Relaxed point defects in HgGeF6 (R-3)

Each is one defect in a periodic cell, named by the atoms that it adds and removes. Nearby atoms may have rearranged, and its site needn't be the most stable one. Unless it was free, the lattice is the bulk crystal's, which may come from another functional.

One F vacancy (F47Ge8Hg8, charge -1), loosely relaxed in r2SCAN:
63
Lattice="-5.1041 -8.8406 0 -10.2083 0 0 -5.1041 -2.9469 -9.4956" pbc="T T T"
Hg -7.613 -7.214 -9.486
Hg -9.59 -10.778 -8.773
F -9.54 -7.604 -8.27
F -14.161 -4.352 -8.267
F -14.527 -10.068 -8.181
F -16.852 -8.951 -8.205
F -14.743 -7.516 -8.192
F -11.949 -5.668 -8.204
F -9.047 -4.625 -8.217
F -6.965 -3.107 -8.201
F -11.879 -8.817 -8.099
F -6.707 -5.685 -8.082
F -11.953 -3.089 -8.145
Ge -10.245 -8.964 -7.22
Ge -12.752 -4.419 -7.166
Ge -7.577 -4.39 -7.15
Ge -15.381 -8.85 -7.146
F -8.698 -8.931 -6.201
F -13.508 -5.73 -6.158
F -16.016 -10.187 -6.102
F -13.927 -8.714 -6.069
F -10.892 -7.66 -6.107
F -16.227 -7.634 -6.091
F -8.227 -5.718 -6.067
F -11.304 -4.421 -6.067
F -8.51 -3.2 -6.135
F -13.515 -3.143 -6.113
F -10.973 -10.172 -6.013
F -6.145 -4.254 -6.033
Hg -10.134 -5.952 -4.771
Hg -5.152 -5.922 -4.786
Hg -7.749 -1.495 -4.769
Hg -7.661 -10.285 -4.672
F -9.036 -7.534 -3.496
F -9.465 -4.17 -3.481
F -4.321 -4.189 -3.459
F -9.618 -1.637 -3.464
F -4.526 -1.633 -3.47
F -6.731 -8.583 -3.428
F -14.254 -7.39 -3.393
F -12.034 -6.141 -3.428
F -6.991 -6.027 -3.397
F -11.751 -3.065 -3.417
F -6.637 -3.074 -3.435
F -12.055 -8.701 -3.331
Ge -7.601 -7.398 -2.356
Ge -5.154 -2.964 -2.408
Ge -10.256 -2.949 -2.366
Ge -12.783 -7.379 -2.327
F -8.325 -8.78 -1.421
F -8.553 -6.204 -1.367
F -10.858 -4.35 -1.357
F -8.694 -2.934 -1.422
F -3.659 -2.83 -1.388
F -11.291 -7.364 -1.294
F -6.216 -7.259 -1.263
F -13.493 -6.036 -1.324
F -5.776 -4.289 -1.346
F -11.021 -1.793 -1.288
F -5.958 -1.733 -1.344
F -13.556 -8.585 -1.222
Hg -7.725 -4.446 -0.049
Hg -4.995 -0.072 -0.014

One interstitial F atom (F49Ge8Hg8, charge -1), relaxed in r2SCAN:
65
Lattice="-5.1041 -8.8406 0 -10.2083 0 0 -5.1041 -2.9469 -9.4956" pbc="T T T"
Hg -15.157 -3.238 -9.353
Hg -7.725 -7.224 -9.338
F -6.75 -5.216 -8.733
F -9.178 -4.206 -8.461
F -9.686 -7.66 -8.305
F -16.787 -8.963 -8.249
F -14.658 -7.543 -8.15
F -7.054 -2.782 -8.197
F -9.474 -10.161 -8.126
F -14.187 -4.711 -8.084
F -12.086 -3.313 -8.136
F -14.528 -10.115 -7.997
F -11.816 -8.933 -7.974
F -11.978 -5.879 -7.955
Ge -7.667 -4.283 -7.431
Ge -10.241 -8.894 -7.098
Ge -15.386 -8.82 -7.084
F -8.323 -5.902 -6.996
Ge -12.733 -4.55 -6.969
F -6.136 -4.313 -6.468
F -16.263 -7.548 -6.172
F -8.691 -8.771 -6.145
F -8.521 -3.336 -6.142
F -13.503 -3.179 -6.059
F -10.823 -10.193 -5.963
F -16.119 -10.122 -6.042
F -13.975 -8.714 -5.951
F -10.907 -7.61 -6.001
F -11.246 -4.465 -5.966
F -13.571 -5.712 -5.879
Hg -9.754 -5.931 -4.895
Hg -7.684 -1.522 -4.854
Hg -5.475 -5.758 -4.698
F -7.66 -5.408 -4.735
Hg -2.591 -1.439 -4.621
F -11.874 -6.071 -3.646
F -12.073 -8.606 -3.45
F -14.242 -7.197 -3.504
F -9.507 -1.771 -3.544
F -6.716 -8.53 -3.391
F -4.379 -4.09 -3.432
F -11.688 -3.097 -3.449
F -6.642 -2.989 -3.371
F -4.52 -1.531 -3.438
F -8.95 -7.415 -3.237
F -9.412 -4.314 -3.169
F -6.658 -6.047 -2.657
Ge -12.732 -7.184 -2.523
Ge -10.237 -2.961 -2.365
Ge -5.142 -2.86 -2.351
Ge -7.531 -7.503 -2.121
F -11.011 -1.551 -1.568
F -11.206 -7.124 -1.487
F -13.392 -5.829 -1.513
F -3.625 -2.791 -1.379
F -8.3 -8.924 -1.339
F -13.405 -8.376 -1.318
F -5.956 -1.608 -1.333
F -10.953 -4.131 -1.18
F -5.765 -4.118 -1.202
F -8.802 -2.764 -1.234
F -6.119 -7.633 -0.978
F -8.444 -6.425 -0.937
Hg -10.335 -8.578 -0.114
Hg -7.686 -4.455 -0.025

One interstitial Hg atom (F48Ge8Hg9, charge +2), loosely relaxed in r2SCAN:
65
Lattice="-5.1041 -8.8406 0 -10.2083 0 0 -5.1041 -2.9469 -9.4956" pbc="T T T"
Hg -15.325 -11.7 -9.434
Hg -7.751 -7.434 -9.441
Hg -15.215 -3.038 -9.409
Hg -12.778 -7.396 -9.304
F -11.676 -9.165 -8.348
F -14.863 -7.438 -8.346
F -11.769 -5.577 -8.34
F -14.504 -9.939 -8.233
F -9.681 -7.608 -8.221
F -14.126 -4.656 -8.212
F -9.295 -10.177 -8.107
F -16.925 -8.991 -8.104
F -12.119 -3.01 -8.136
F -6.859 -3.199 -7.96
F -7.019 -5.763 -7.949
F -9.165 -4.338 -7.946
Ge -10.282 -8.981 -7.194
Ge -15.395 -8.743 -7.191
Ge -12.63 -4.454 -7.197
Ge -7.679 -4.431 -6.948
F -13.836 -8.483 -6.278
F -11.292 -7.772 -6.269
F -13.149 -5.93 -6.248
F -10.948 -10.251 -6.103
F -15.842 -10.086 -6.053
F -16.154 -7.534 -6.093
F -11.2 -4.36 -6.109
F -13.579 -3.402 -6.056
F -8.902 -8.702 -6.044
F -8.472 -5.63 -5.782
F -6.237 -4.522 -5.789
F -8.309 -3.138 -5.785
Hg -17.883 -10.346 -4.987
Hg -12.925 -9.87 -4.823
Hg -10.542 -6.266 -4.838
Hg -14.857 -5.981 -4.846
Hg -7.677 -4.455 -3.618
F -9.9 -4.377 -3.575
F -6.529 -2.535 -3.559
F -14.172 -7.709 -3.47
F -8.914 -7.359 -3.497
F -6.546 -6.366 -3.507
F -4.454 -4.051 -3.474
F -9.618 -1.829 -3.482
F -6.824 -8.871 -3.38
F -11.759 -8.424 -3.444
F -12.346 -5.973 -3.432
F -4.25 -1.481 -3.358
F -11.952 -2.938 -3.346
Ge -7.501 -7.552 -2.386
Ge -10.44 -3.009 -2.393
Ge -5.063 -2.743 -2.388
Ge -12.775 -7.376 -2.322
F -8.128 -6.025 -1.565
F -6.085 -4.053 -1.593
F -8.795 -3.245 -1.599
F -11.082 -4.334 -1.357
F -5.882 -1.52 -1.353
F -13.317 -8.786 -1.346
F -6.051 -7.494 -1.327
F -11.306 -7.139 -1.308
F -13.73 -6.22 -1.328
F -8.331 -8.648 -1.248
F -3.732 -2.894 -1.204
F -10.979 -1.783 -1.212

One interstitial Hg atom (F48Ge8Hg9, charge +1, atomic moments summing to 0.7 μB), relaxed in r2SCAN:
65
Lattice="-5.1041 -8.8406 0 -10.2083 0 0 -5.1041 -2.9469 -9.4956" pbc="T T T"
Hg -15.324 -11.678 -9.436
Hg -7.774 -7.443 -9.441
Hg -15.199 -3.047 -9.411
Hg -12.778 -7.387 -9.306
F -11.676 -9.197 -8.351
F -14.891 -7.428 -8.349
F -11.739 -5.551 -8.343
F -14.505 -9.923 -8.238
F -9.703 -7.619 -8.229
F -14.103 -4.662 -8.221
F -9.286 -10.179 -8.099
F -16.932 -9.008 -8.098
F -12.121 -2.992 -8.125
F -7.002 -5.757 -7.998
F -9.16 -4.36 -8.001
F -6.872 -3.193 -8.017
Ge -10.295 -8.994 -7.19
Ge -15.403 -8.731 -7.189
Ge -12.614 -4.451 -7.19
Ge -7.676 -4.43 -6.989
F -13.843 -8.462 -6.286
F -11.31 -7.789 -6.275
F -13.128 -5.932 -6.257
F -10.939 -10.272 -6.099
F -15.829 -10.084 -6.051
F -16.178 -7.537 -6.091
F -11.19 -4.333 -6.102
F -13.584 -3.407 -6.056
F -8.911 -8.691 -6.047
F -6.225 -4.508 -5.854
F -8.325 -3.129 -5.857
F -8.466 -5.642 -5.845
Hg -17.882 -10.344 -4.986
Hg -12.948 -9.879 -4.81
Hg -10.525 -6.286 -4.819
Hg -14.849 -5.96 -4.829
Hg -7.673 -4.452 -3.651
F -9.929 -4.376 -3.557
F -6.507 -2.512 -3.55
F -14.172 -7.753 -3.458
F -8.911 -7.421 -3.476
F -6.548 -6.405 -3.514
F -4.424 -4.021 -3.458
F -9.655 -1.82 -3.467
F -6.805 -8.904 -3.352
F -11.741 -8.407 -3.438
F -12.388 -5.965 -3.427
F -11.981 -2.941 -3.322
F -4.236 -1.449 -3.339
Ge -7.488 -7.567 -2.376
Ge -10.458 -3.015 -2.38
Ge -5.055 -2.721 -2.378
Ge -12.779 -7.378 -2.325
F -6.055 -4.033 -1.564
F -8.817 -3.229 -1.576
F -8.124 -6.052 -1.545
F -13.288 -8.792 -1.327
F -6.028 -7.498 -1.322
F -11.316 -7.113 -1.303
F -13.752 -6.243 -1.316
F -11.101 -4.341 -1.339
F -5.88 -1.494 -1.343
F -8.303 -8.666 -1.22
F -3.72 -2.857 -1.191
F -11.002 -1.791 -1.191

One interstitial Ge atom (F48Ge9Hg8, charge +4), loosely relaxed in r2SCAN:
65
Lattice="-5.1041 -8.8406 0 -10.2083 0 0 -5.1041 -2.9469 -9.4956" pbc="T T T"
Hg -10.066 -11.654 -9.255
Hg -10.402 -2.886 -9.257
Hg -17.806 -7.56 -9.246
Hg -12.767 -7.379 -9.219
F -11.587 -9.093 -8.285
F -14.842 -7.528 -8.281
F -6.929 -5.693 -8.253
F -11.863 -5.498 -8.301
F -9.133 -4.4 -8.251
F -14.361 -10.041 -8.151
F -9.648 -7.419 -8.172
F -14.281 -4.65 -8.158
F -6.912 -3.143 -8.248
F -9.17 -9.917 -7.979
F -16.763 -9.211 -7.974
F -12.357 -2.993 -7.98
Ge -7.66 -4.414 -7.16
Ge -15.193 -8.84 -7.086
Ge -10.27 -8.732 -7.1
Ge -12.82 -4.542 -7.101
F -13.684 -8.566 -6.166
F -11.259 -7.562 -6.18
F -13.337 -5.984 -6.179
F -16.124 -7.685 -6.056
F -8.408 -5.705 -6.143
F -6.173 -4.422 -6.134
F -11.356 -4.314 -6.067
F -8.4 -3.127 -6.131
Hg -17.877 -10.323 -5.961
F -10.787 -10.109 -6.046
F -15.661 -10.184 -5.918
F -8.865 -8.451 -5.94
F -13.751 -3.473 -5.919
Hg -12.811 -10.216 -4.85
Hg -15.201 -5.89 -4.854
Hg -10.261 -5.995 -4.846
F -6.956 -6.104 -3.54
F -9.457 -4.195 -3.532
F -6.552 -2.974 -3.537
F -7.065 -8.929 -3.42
F -12.021 -8.653 -3.356
F -14.254 -7.354 -3.352
F -12.017 -6.075 -3.36
F -11.843 -2.68 -3.417
F -4.042 -1.665 -3.421
F -9.152 -7.462 -3.296
F -4.277 -4.204 -3.284
F -9.531 -1.607 -3.287
Ge -7.661 -7.226 -2.391
Ge -10.073 -3.018 -2.388
Ge -5.228 -3.028 -2.387
Ge -2.549 -1.476 -2.397
Ge -12.762 -7.361 -2.327
F -6.191 -7.504 -1.469
F -11.054 -4.147 -1.465
F -5.714 -1.609 -1.473
F -8.301 -8.937 -1.389
F -3.42 -2.722 -1.383
F -11.243 -1.605 -1.384
F -13.497 -8.643 -1.239
F -11.28 -7.362 -1.243
F -8.404 -6.152 -1.21
F -13.496 -6.082 -1.235
F -5.794 -4.202 -1.206
F -8.773 -2.915 -1.205

One interstitial Ge atom (F48Ge9Hg8, charge +2), relaxed in r2SCAN:
65
Lattice="-5.1041 -8.8406 0 -10.2083 0 0 -5.1041 -2.9469 -9.4956" pbc="T T T"
Hg -15.175 -11.684 -9.488
Hg -17.862 -7.546 -9.492
F -14.259 -9.917 -8.183
F -16.754 -9.22 -8.209
F -11.792 -8.751 -8.173
F -14.905 -7.405 -8.197
F -6.953 -5.837 -8.173
F -11.894 -3.097 -8.158
F -9.509 -7.557 -8.148
F -11.998 -5.678 -8.139
F -9.122 -4.43 -8.128
F -9.675 -10.163 -7.96
F -14.174 -4.23 -7.969
F -6.762 -3.306 -7.949
Ge -15.314 -8.843 -7.201
Ge -10.358 -8.728 -7.086
Ge -7.679 -4.607 -7.08
Ge -12.595 -4.357 -7.083
F -15.595 -10.272 -6.076
F -13.946 -8.362 -6.067
F -16.423 -7.89 -6.088
F -11.081 -7.432 -6.079
F -8.441 -5.876 -6.07
F -11.118 -4.373 -6.066
F -11.311 -9.947 -5.993
F -6.138 -4.842 -5.99
F -13.19 -2.923 -5.99
F -8.98 -8.892 -5.921
F -13.435 -5.469 -5.927
F -8.199 -3.331 -5.903
Ge -5.119 -2.964 -5.418
Hg -13.255 -10.151 -4.72
Hg -17.487 -9.97 -4.724
Hg -15.204 -6.422 -4.715
Hg -10.213 -5.898 -4.557
F -4.508 -4.215 -3.652
F -6.513 -2.834 -3.636
F -4.312 -1.788 -3.648
F -12.228 -6.175 -3.452
F -11.924 -8.729 -3.399
F -8.96 -7.488 -3.447
F -6.882 -5.967 -3.385
F -9.455 -4.02 -3.444
F -11.811 -2.984 -3.392
F -6.594 -8.457 -3.267
F -14.235 -7.759 -3.255
F -9.806 -1.485 -3.275
Ge -5.104 -2.944 -2.401
Ge -12.685 -7.504 -2.309
Ge -7.574 -7.242 -2.304
Ge -10.365 -2.939 -2.308
F -3.605 -3.037 -1.453
F -11.156 -7.266 -1.39
F -8.532 -6.034 -1.375
F -10.924 -4.368 -1.367
F -5.922 -4.198 -1.446
F -5.771 -1.605 -1.443
F -8.201 -8.618 -1.292
F -13.573 -6.284 -1.292
F -8.856 -2.785 -1.3
F -13.246 -8.794 -1.168
F -6.169 -7.101 -1.169
F -11.187 -1.789 -1.175
Hg -15.302 -8.84 -0.102
Hg -7.809 -4.337 0

One interstitial Ge atom (F48Ge9Hg8, charge +3, atomic moments summing to 0.7 μB), loosely relaxed in r2SCAN:
65
Lattice="-5.1041 -8.8406 0 -10.2083 0 0 -5.1041 -2.9469 -9.4956" pbc="T T T"
Hg -10.042 -11.63 -9.251
Hg -10.436 -2.874 -9.251
Hg -17.804 -7.59 -9.243
Hg -12.765 -7.377 -9.166
F -11.564 -9.127 -8.29
F -14.875 -7.529 -8.289
F -6.911 -5.694 -8.254
F -11.848 -5.461 -8.308
F -9.133 -4.428 -8.255
F -6.927 -3.139 -8.255
F -14.347 -10.033 -8.163
F -9.656 -7.413 -8.174
F -14.28 -4.664 -8.169
F -9.144 -9.902 -7.963
F -16.76 -9.235 -7.959
F -12.383 -2.974 -7.959
Ge -7.661 -4.419 -7.175
Ge -15.193 -8.848 -7.086
Ge -10.261 -8.734 -7.095
Ge -12.827 -4.533 -7.098
F -13.669 -8.548 -6.196
F -11.284 -7.565 -6.205
F -13.327 -6.004 -6.209
F -8.387 -5.717 -6.144
F -6.177 -4.4 -6.14
F -11.365 -4.308 -6.054
F -8.416 -3.142 -6.137
F -10.782 -10.109 -6.034
F -16.119 -7.694 -6.042
Hg -17.876 -10.323 -5.884
F -15.608 -10.189 -5.908
F -8.892 -8.408 -5.918
F -13.783 -3.516 -5.904
Hg -12.827 -10.224 -4.868
Hg -10.249 -6.009 -4.867
Hg -15.193 -5.872 -4.872
F -6.964 -6.105 -3.555
F -9.458 -4.193 -3.539
F -6.557 -2.981 -3.535
F -7.065 -8.926 -3.4
F -12.005 -8.643 -3.396
F -14.256 -7.379 -3.386
F -12.041 -6.064 -3.408
F -11.841 -2.682 -3.393
F -4.043 -1.667 -3.4
F -9.159 -7.468 -3.286
F -4.279 -4.207 -3.275
F -9.532 -1.602 -3.278
Ge -12.761 -7.359 -2.359
Ge -7.666 -7.207 -2.386
Ge -10.056 -3.022 -2.377
Ge -5.244 -3.04 -2.373
Ge -2.549 -1.476 -2.374
F -6.193 -7.489 -1.467
F -11.043 -4.151 -1.457
F -5.72 -1.611 -1.465
F -8.31 -8.934 -1.375
F -3.417 -2.729 -1.367
F -11.235 -1.598 -1.369
F -13.463 -8.653 -1.268
F -11.278 -7.32 -1.286
F -13.521 -6.092 -1.273
F -8.407 -6.128 -1.211
F -5.804 -4.214 -1.193
F -8.752 -2.916 -1.205

F in place of one Hg atom (F49Ge8Hg7, charge -1), relaxed in r2SCAN:
64
Lattice="-5.1041 -8.8406 0 -10.2083 0 0 -5.1041 -2.9469 -9.4956" pbc="T T T"
Hg -15.396 -11.75 -9.492
Hg -7.66 -7.413 -9.429
Hg -12.71 -7.116 -9.303
F -14.023 -4.855 -8.312
F -9.372 -10.012 -8.248
F -11.722 -8.86 -8.206
F -14.691 -7.581 -8.206
F -6.926 -5.692 -8.154
F -14.488 -10.137 -8.064
F -16.789 -9.028 -8.139
F -9.569 -7.455 -8.109
F -9.187 -4.403 -8.126
F -6.985 -3.087 -8.127
F -12.142 -3.03 -8.139
F -11.641 -5.57 -7.923
Ge -10.207 -8.903 -7.19
Ge -15.32 -8.863 -7.091
Ge -12.8 -4.38 -7.138
Ge -7.647 -4.359 -7.134
F -13.829 -3.229 -6.195
F -10.871 -10.216 -6.118
F -8.756 -8.775 -6.059
F -11.062 -7.719 -6.07
F -16.158 -7.589 -6.11
F -8.379 -5.684 -6.094
F -15.964 -10.138 -5.966
F -13.858 -8.693 -6.032
F -13.306 -5.743 -6.009
F -6.184 -4.413 -6.039
F -8.438 -3.162 -5.981
F -11.465 -4.026 -5.915
Hg -10.385 -5.839 -5.019
Hg -15.243 -5.917 -4.767
Hg -12.845 -1.579 -4.848
Hg -12.715 -10.277 -4.729
F -9.552 -4.186 -3.561
F -11.875 -8.543 -3.503
F -7.043 -8.506 -3.541
F -9.233 -7.15 -3.45
F -14.206 -7.438 -3.392
F -12.083 -6.024 -3.442
F -6.895 -5.981 -3.368
F -4.242 -4.183 -3.389
F -6.532 -3.055 -3.43
F -9.534 -1.602 -3.362
F -4.426 -1.628 -3.385
F -11.75 -2.842 -3.251
Ge -12.694 -7.36 -2.358
Ge -7.762 -7.269 -2.446
Ge -10.164 -2.976 -2.381
Ge -5.086 -2.969 -2.339
F -8.581 -3.037 -1.506
F -8.462 -8.573 -1.426
F -6.127 -7.376 -1.375
F -11.15 -7.192 -1.384
F -13.215 -8.677 -1.327
F -13.492 -6.072 -1.347
F -8.282 -6.034 -1.253
F -10.852 -4.277 -1.332
F -5.761 -4.281 -1.286
F -3.629 -2.855 -1.272
F -5.934 -1.742 -1.305
F -5.837 -8.974 -1.223
F -10.794 -1.866 -1.03

F in place of one Hg atom (F49Ge8Hg7, charge -2, atomic moments summing to 0.9 μB), loosely relaxed in r2SCAN:
64
Lattice="-5.1041 -8.8406 0 -10.2083 0 0 -5.1041 -2.9469 -9.4956" pbc="T T T"
Hg -15.275 -11.755 -9.486
Hg -12.705 -7.31 -9.403
F -14.459 -10.01 -8.153
F -11.668 -8.931 -8.207
F -9.455 -7.583 -8.206
F -14.713 -7.464 -8.197
F -14.161 -4.559 -8.193
F -9.352 -10.15 -8.104
F -16.791 -8.951 -8.135
F -6.9 -5.716 -8.079
F -9.192 -4.482 -8.122
F -11.991 -3.078 -8.085
F -7.054 -3.092 -8.117
F -11.865 -5.663 -8.04
Ge -10.164 -8.923 -7.171
Ge -15.307 -8.791 -7.117
Ge -12.804 -4.382 -7.111
Ge -7.659 -4.377 -7.108
F -10.994 -7.615 -6.184
F -13.812 -8.64 -6.096
F -16.141 -7.58 -6.065
F -8.379 -5.701 -6.074
F -13.61 -3.127 -6.061
F -15.879 -10.122 -6.018
F -10.93 -10.13 -6.033
F -8.744 -8.757 -6.006
F -13.458 -5.699 -5.999
F -6.209 -4.364 -6.004
F -11.366 -4.281 -5.977
F -8.503 -3.169 -5.998
Hg -10.271 -5.937 -4.812
Hg -17.83 -10.301 -4.736
Hg -12.862 -10.28 -4.722
Hg -5.111 -5.898 -4.644
F -7.136 -5.909 -3.586
F -9.448 -4.15 -3.565
F -11.905 -8.59 -3.521
F -6.908 -8.452 -3.52
F -12.124 -6.087 -3.452
F -14.213 -7.493 -3.398
F -9.184 -7.358 -3.38
F -4.254 -4.11 -3.403
F -11.752 -3.051 -3.399
F -6.554 -2.978 -3.439
F -4.422 -1.549 -3.373
F -9.645 -1.638 -3.324
Ge -7.65 -7.219 -2.395
Ge -10.238 -3.059 -2.351
Ge -5.101 -2.888 -2.361
Ge -12.716 -7.418 -2.343
F -6.138 -6.911 -1.529
F -10.834 -4.565 -1.493
F -11.149 -7.276 -1.402
F -8.686 -3.031 -1.412
F -13.206 -8.739 -1.317
F -8.309 -8.531 -1.335
F -13.469 -6.115 -1.322
F -8.472 -5.981 -1.342
F -5.757 -4.225 -1.341
F -3.651 -2.786 -1.28
F -5.946 -1.683 -1.308
F -5.695 -8.911 -1.136
F -11.102 -2.171 -1.094
Hg -12.647 -4.364 -0.059

F in place of one Ge atom (F49Ge7Hg8, charge +1), loosely relaxed in r2SCAN:
64
Lattice="-5.1041 -8.8406 0 -10.2083 0 0 -5.1041 -2.9469 -9.4956" pbc="T T T"
Hg -10.207 -11.775 -9.481
Hg -15.409 -11.692 -9.477
Hg -17.85 -7.498 -9.453
Hg -12.757 -7.43 -9.455
F -14.334 -10.064 -8.276
F -16.752 -9.191 -8.269
F -14.792 -7.522 -8.319
F -6.947 -5.685 -8.287
F -6.997 -3.113 -8.164
F -9.375 -10.099 -8.074
F -9.46 -7.53 -8.082
F -12.052 -5.676 -8.102
F -14.319 -4.465 -8.068
F -9.192 -4.453 -8.148
F -11.66 -8.967 -8.044
F -12.165 -3.082 -8.05
Ge -15.281 -8.901 -7.261
Ge -7.689 -4.444 -7.158
Ge -10.168 -8.842 -7.044
Ge -12.821 -4.432 -7.049
F -15.707 -10.283 -6.165
F -13.84 -8.56 -6.212
F -16.284 -7.804 -6.22
F -6.168 -4.458 -6.158
F -8.33 -5.771 -6.106
F -8.666 -8.766 -6.013
F -10.962 -7.592 -6.011
F -13.513 -5.755 -6.004
F -11.337 -4.377 -6.01
F -8.4 -3.207 -6.017
F -10.802 -10.137 -5.905
F -13.603 -3.21 -5.921
Hg -17.657 -10.301 -4.924
Hg -12.838 -10.16 -4.914
Hg -15.446 -6.125 -4.902
Hg -10.162 -5.853 -4.672
F -6.299 -2.998 -3.733
F -5.218 -3.925 -3.581
F -11.531 -2.967 -3.566
F -12.02 -8.556 -3.486
F -7.019 -6.106 -3.485
F -12.179 -5.986 -3.537
F -6.868 -8.653 -3.441
F -9.156 -7.52 -3.424
F -14.305 -7.425 -3.44
F -9.287 -4.164 -3.359
F -9.37 -1.602 -3.399
F -3.797 -1.906 -2.737
Ge -7.675 -7.402 -2.376
Ge -12.789 -7.287 -2.435
Ge -10.15 -2.91 -2.377
F -3.308 -2.712 -1.685
F -6.177 -7.3 -1.365
F -11.303 -7.139 -1.429
F -8.477 -6.12 -1.381
F -13.607 -5.98 -1.446
F -10.991 -4.203 -1.412
F -10.997 -1.626 -1.431
F -6.155 -1.285 -1.392
F -8.329 -8.676 -1.285
F -13.443 -8.531 -1.303
F -8.767 -2.857 -1.227
F -5.852 -2.947 -1.126
F -5.625 -4.629 -0.984

F in place of one Ge atom (F49Ge7Hg8, charge +3), loosely relaxed in r2SCAN:
64
Lattice="-5.1041 -8.8406 0 -10.2083 0 0 -5.1041 -2.9469 -9.4956" pbc="T T T"
Hg -10.218 -11.759 -9.493
Hg -15.341 -11.635 -9.485
Hg -17.811 -7.457 -9.453
F -14.363 -10.02 -8.164
F -9.506 -7.544 -8.192
F -12.067 -5.76 -8.154
F -6.916 -5.682 -8.241
F -9.171 -4.431 -8.233
F -12.137 -3.129 -8.231
F -9.45 -10.121 -8.054
F -11.708 -8.918 -8.086
F -14.315 -4.506 -8.134
F -6.961 -3.106 -8.139
F -16.73 -8.934 -7.972
F -14.596 -7.46 -8.005
Ge -12.801 -4.438 -7.165
Ge -7.714 -4.434 -7.168
Ge -15.187 -8.858 -7.073
Ge -10.214 -8.797 -7.087
F -8.391 -5.749 -6.14
F -11.324 -4.354 -6.131
F -6.196 -4.423 -6.11
F -13.583 -3.173 -6.095
F -8.454 -3.183 -6.073
F -15.735 -10.132 -5.956
F -8.737 -8.783 -6.029
F -13.666 -8.726 -5.996
F -10.979 -7.546 -6.047
F -13.478 -5.754 -6.038
F -10.912 -10.118 -5.933
F -16.02 -7.567 -5.903
Hg -12.702 -1.542 -4.865
Hg -12.777 -10.228 -4.79
Hg -15.357 -5.943 -4.825
Hg -10.213 -5.812 -4.704
F -4.552 -4.413 -3.794
F -7.03 -6.14 -3.579
F -6.932 -8.716 -3.482
F -9.185 -7.494 -3.474
F -14.292 -7.371 -3.451
F -11.533 -3.007 -3.524
F -6.752 -2.582 -3.498
F -11.975 -8.489 -3.425
F -12.135 -5.934 -3.42
F -9.298 -4.169 -3.363
F -9.404 -1.566 -3.449
F -3.906 -2.224 -2.817
Ge -7.704 -7.436 -2.44
Ge -12.783 -7.255 -2.381
Ge -10.14 -2.918 -2.37
F -6.01 -3.114 -1.663
F -3.38 -2.711 -1.59
F -10.968 -1.595 -1.464
F -13.487 -8.569 -1.361
F -6.211 -7.325 -1.434
F -8.49 -6.141 -1.433
F -5.89 -4.773 -1.429
F -8.388 -8.711 -1.349
F -11.333 -7.154 -1.288
F -13.624 -6.006 -1.349
F -10.888 -4.182 -1.294
F -8.724 -2.818 -1.266
F -5.965 -1.501 -1.185
Hg -7.719 -4.509 -0.024

F in place of one Ge atom (F49Ge7Hg8, charge -1, atomic moments summing to 2 μB), loosely relaxed in r2SCAN:
64
Lattice="-5.1041 -8.8406 0 -10.2083 0 0 -5.1041 -2.9469 -9.4956" pbc="T T T"
Hg -10.216 -11.711 -9.38
Hg -15.357 -11.581 -9.361
Hg -12.71 -7.482 -9.403
F -7.213 -3.055 -8.467
F -11.387 -9.037 -8.391
F -6.884 -5.582 -8.289
F -9.1 -10.05 -8.24
F -14.539 -9.911 -8.136
F -16.754 -8.636 -8.095
F -9.361 -7.492 -8.086
F -9.249 -4.517 -8.148
F -14.242 -4.433 -8.143
F -12.101 -3.094 -8.073
F -14.507 -7.437 -8.02
F -12.044 -5.674 -8.022
Ge -10.029 -8.914 -7.154
Ge -7.718 -4.301 -7.231
Ge -12.806 -4.379 -7.003
Ge -15.23 -8.708 -6.903
F -6.098 -4.176 -6.473
F -10.857 -10.321 -6.377
F -11.035 -7.728 -6.187
F -8.412 -3.022 -6.184
F -16.102 -9.97 -6.057
F -8.219 -5.6 -6.073
F -8.743 -8.842 -5.951
F -13.576 -5.636 -5.952
F -11.29 -4.39 -5.983
F -13.527 -3.089 -5.988
F -13.729 -8.869 -5.947
F -15.92 -7.357 -5.937
Hg -10.18 -6.03 -4.861
Hg -5.318 -5.398 -4.582
Hg -7.192 -1.69 -4.549
F -6.655 -3.745 -3.961
F -5.078 -1.393 -3.771
F -7.19 -6.416 -3.6
Hg -3.147 -2.083 -3.616
F -7.255 -8.974 -3.542
F -12.152 -8.427 -3.549
F -3.944 -4.037 -3.533
F -11.424 -3.023 -3.544
F -9.23 -1.741 -3.495
F -14.349 -7.071 -3.448
F -12.041 -5.905 -3.418
F -9.31 -4.324 -3.434
F -9.41 -7.543 -3.335
Ge -7.833 -7.603 -2.437
Ge -12.855 -7.195 -2.444
Ge -9.966 -2.986 -2.417
F -6.26 -7.639 -1.552
F -8.511 -8.937 -1.408
F -13.62 -8.494 -1.44
F -10.777 -1.696 -1.443
F -11.426 -7.191 -1.324
F -8.453 -6.364 -1.278
F -13.586 -5.915 -1.33
F -5.799 -4.579 -1.259
F -10.702 -4.253 -1.33
F -8.524 -2.951 -1.346
F -3.139 -2.951 -1.297
F -5.88 -2.862 -1.274
F -6.133 -1.211 -1.285
Hg -12.617 -4.381 -0.003
